Relaxed surfaces of CsNdHgTe3 (Cmcm)

Miller indices refer to the conventional cell with roughly a = 4.6 Å, b = 16.7 Å, c = 12.0 Å. A slab's termination, or an adsorbate's site, needn't be the most stable one. Unless it was free, the lattice is the bulk crystal's, which may come from another functional.

A (010) slab (4 Cs, 4 Hg, 4 Nd and 12 Te atoms), relaxed in r2SCAN+rVV10:
24
Lattice="4.5649 0 0 0 11.951 0 0 0 33.0974" pbc="T T F"
Cs 0 8.963 8.533
Te 2.282 6.554 10.248
Te 2.282 11.373 10.248
Te 0 2.988 11.179
Hg 2.282 8.963 11.707
Nd 0 0.061 12.418
Nd 0 5.915 12.418
Hg 2.282 2.988 12.969
Te 0 8.963 13.487
Te 2.282 0.622 14.54
Te 2.282 5.353 14.54
Cs 2.282 8.963 16.52
Cs 0 2.988 16.578
Te 0 6.598 18.557
Te 0 11.329 18.557
Te 2.282 2.988 19.611
Hg 0 8.963 20.129
Nd 2.282 6.036 20.679
Nd 2.282 11.89 20.679
Hg 0 2.988 21.39
Te 2.282 8.963 21.918
Te 0 0.578 22.85
Te 0 5.397 22.85
Cs 2.282 2.988 24.564

A (130) slab (6 Cs, 6 Hg, 6 Nd and 18 Te atoms), relaxed in r2SCAN+rVV10 with the first 12 atoms held:
36
Lattice="10.7927 0 0 0 11.951 0 0 0 26.0525" pbc="T T F"
Hg 4.109 8.963 11.719
Cs 8.237 8.963 12.154
Te 1.251 8.963 12.326
Te 5.221 6.56 12.631
Te 5.221 11.367 12.631
Nd 2.104 0 13.026
Nd 2.104 5.976 13.026
Te 9.781 0.584 13.421
Te 9.781 5.391 13.421
Te 2.957 2.988 13.726
Cs 6.764 2.988 13.898
Hg 0.1 2.988 14.334
Cs 0.266 8.963 8.588
Hg 7.002 8.963 8.649
Te 8.01 6.473 8.837
Te 4.104 8.963 8.773
Te 8.01 11.453 8.837
Nd 5.049 5.998 9.664
Nd 5.049 11.928 9.664
Te 1.921 0.561 9.894
Te 5.807 2.988 9.934
Te 1.921 5.415 9.894
Cs 9.671 2.988 10.077
Hg 3.06 2.988 10.714
Hg 1.148 8.963 15.338
Cs 5.33 8.963 15.976
Te 9.195 8.963 16.119
Te 2.288 6.536 16.159
Te 2.288 11.39 16.159
Nd 9.953 0.023 16.389
Nd 9.953 5.953 16.389
Te 6.991 0.498 17.215
Te 6.991 5.478 17.215
Te 0.104 2.988 17.279
Hg 7.999 2.988 17.404
Cs 3.942 2.988 17.465

A (011) slab (6 Cs, 6 Hg, 6 Nd and 18 Te atoms), relaxed in r2SCAN+rVV10:
36
Lattice="4.5649 0 0 0 20.5234 0 0 0 31.7917" pbc="T T F"
Hg 0 4.504 8.768
Te 2.282 6.029 8.957
Te 0 1.845 9.404
Te 2.282 11.526 10.232
Cs 0 8.377 11.027
Nd 2.282 3.322 11.051
Nd 0 13.594 11.232
Cs 0 18.636 11.165
Te 2.282 15.66 11.418
Te 2.282 0.693 12.841
Te 0 4.758 12.814
Hg 2.282 11.217 12.992
Hg 0 2.179 13.895
Te 2.282 8.681 14.159
Te 0 12.716 14.158
Te 0 18.267 15.102
Cs 2.282 15.26 15.764
Nd 0 10.085 15.896
Nd 2.282 20.346 15.896
Cs 2.282 4.909 16.028
Te 0 1.902 16.69
Te 0 7.453 17.633
Te 2.282 11.489 17.632
Hg 0 17.99 17.897
Hg 2.282 8.952 18.8
Te 0 15.411 18.978
Te 2.282 19.476 18.95
Te 2.282 4.51 20.373
Cs 0 1.533 20.627
Nd 0 6.576 20.559
Nd 2.282 16.847 20.741
Cs 0 11.792 20.765
Te 2.282 8.644 21.56
Te 0 18.325 22.388
Te 2.282 14.14 22.835
Hg 0 15.666 23.023

A (041) slab (6 Cs, 6 Hg, 6 Nd and 18 Te atoms), relaxed in r2SCAN+rVV10 with the first 20 atoms held:
36
Lattice="4.5649 0 0 2.2824 25.316 0 0 0 31.4249" pbc="T T F"
Te 2.282 6.761 13.004
Te 2.282 21.988 13.071
Nd 2.282 25.172 13.128
Te 4.565 3.041 13.185
Te 4.565 18.268 13.252
Cs 4.565 9.699 14.128
Te 4.565 13.729 14.836
Hg 4.565 22.589 14.792
Nd 2.282 19.531 15.097
Te 2.282 0.016 15.358
Hg 4.565 16.473 15.402
Cs 2.282 4.046 16.066
Te 4.565 20.794 16.942
Te 2.282 10.705 17.009
Nd 2.282 13.889 17.066
Te 2.282 17.073 17.124
Te 4.565 6.984 17.19
Cs 2.282 23.732 18.066
Hg 4.565 11.305 18.73
Te 4.565 2.446 18.774
Cs 4.565 1.599 8.449
Te 2.282 4.48 9.336
Te 4.565 25.144 10.832
Hg 2.282 2.553 11.43
Nd 4.565 5.478 11.431
Cs 2.282 15.489 12.41
Nd 2.282 8.101 19.052
Te 4.565 14.071 19.268
Hg 4.565 5.177 19.443
Te 4.565 9.511 20.854
Te 4.565 24.43 21.047
Nd 2.282 2.57 21.053
Te 2.282 5.788 21.128
Cs 2.282 12.334 21.766
Hg 4.565 0.255 22.095
Te 4.565 2.739 23.216
